Relaxed crystal structures

BePO3F (R3), relaxed in r2SCAN:
{"group": "R3", "cell": {"a": 8.517, "c": 14.997}, "sites": [["P", "9b", 0.1992, 0.1958, 0.0944], ["Be", "9b", 0.1908, 0.1945, 0.8987], ["O", "9b", 0.2519, 0.2509, 0.0003], ["O", "9b", 0.3242, 0.3189, 0.1635], ["O", "9b", 0.1672, -0.0033, 0.1126], ["F", "9b", 0.171, 0.004, 0.8832]]}

BePO3F (P1), relaxed in r2SCAN:
{"group": "P1", "cell": {"a": 6.811, "b": 6.981, "c": 6.977, "alpha": 74.45, "beta": 75.1, "gamma": 74.26}, "sites": [["P", "1a", 0.29, 0.1, 0.91], ["P", "1a", 0.8969, 0.3126, 0.1055], ["P", "1a", 0.7133, 0.1126, 0.9097], ["Be", "1a", 0.0922, 0.9179, 0.297], ["Be", "1a", 0.0988, 0.9324, 0.7066], ["Be", "1a", 0.9065, 0.7283, 0.1013], ["O", "1a", 0.2794, 0.03, 0.7299], ["O", "1a", 0.7245, 0.3011, -0.0071], ["F", "1a", 0.0057, 0.7423, 0.2735], ["O", "1a", 0.4902, 0.1949, 0.8528], ["O", "1a", 0.8366, 0.5179, 0.1511], ["F", "1a", 0.1564, 0.8615, 0.505], ["O", "1a", 0.2847, 0.9524, 0.1089], ["O", "1a", 0.1075, 0.2981, 0.9358], ["O", "1a", 0.9211, 0.132, 0.2759], ["F", "1a", 0.07, 0.7485, 0.8934], ["O", "1a", 0.8767, 0.0972, 0.7221], ["O", "1a", 0.7169, 0.9249, 0.0739]]}

SiPO3N (R3), relaxed in r2SCAN:
{"group": "R3", "cell": {"a": 8.66, "c": 14.868}, "sites": [["P", "9b", 0.1846, 0.1832, 0.1063], ["Si", "9b", 0.1923, 0.1998, 0.9135], ["O", "9b", 0.2743, 0.277, 0.0132], ["O", "9b", 0.3254, 0.3211, 0.1742], ["N", "9b", 0.1789, 0.9984, 0.1156], ["O", "9b", 0.177, 0.0067, 0.902]]}

BePO3F (P3m1), relaxed in r2SCAN:
{"group": "P3m1", "cell": {"a": 8.448, "c": 4.886}, "sites": [["P", "3d", 0.4472, 0.5528, 0], ["Be", "3d", 0.5557, 0.4443, 0.4934], ["O", "3d", 0.4681, 0.5319, 0.2978], ["O", "3d", 0.5252, 0.4748, 0.8084], ["O", "3d", 0.2352, 0.7648, 0.9307], ["F", "3d", 0.7652, 0.2348, 0.4391]]}
